Relaxed crystal structures

RbAg3Te2 (C2/m), relaxed in r2SCAN:
{"group": "C2/m", "cell": {"a": 17.607, "b": 4.606, "c": 9.309, "beta": 112.59}, "sites": [["Rb", "4i", 0.1341, 0, 0.0475], ["Ag", "4i", 0.0638, 0, 0.4135], ["Ag", "4i", 0.3077, 0, 0.5418], ["Ag", "4i", 0.4136, 0, 0.3771], ["Te", "4i", 0.2018, 0, 0.7009], ["Te", "4i", 0.4786, 0, 0.7732]]}

RbAg3Te2 (P-1), no spin, relaxed in r2SCAN:
{"group": "P-1", "cell": {"a": 9.054, "b": 4.61, "c": 9.304, "alpha": 91.34, "beta": 111.55, "gamma": 103.64}, "sites": [["Rb", "2i", 0.2682, 0.1257, 0.0476], ["Ag", "2i", 0.1267, 0.0824, 0.4137], ["Ag", "2i", 0.6155, 0.3046, 0.5416], ["Ag", "2i", 0.8279, 0.385, 0.3771], ["Te", "2i", 0.4035, 0.2145, 0.7009], ["Te", "2i", 0.9573, 0.4664, 0.7728]]}

SrAg2GeS4 (Ama2), relaxed in r2SCAN:
{"group": "Ama2", "cell": {"a": 10.263, "b": 10.123, "c": 6.92}, "sites": [["Ag", "8c", 0.1044, 0.1118, 0], ["Sr", "4a", 0, 0, 0.4803], ["Ge", "4b", 0.25, 0.282, 0.4859], ["S", "4b", 0.25, 0.0981, 0.6573], ["S", "4b", 0.25, 0.4524, 0.6896], ["S", "8c", 0.0727, 0.2829, 0.301]]}
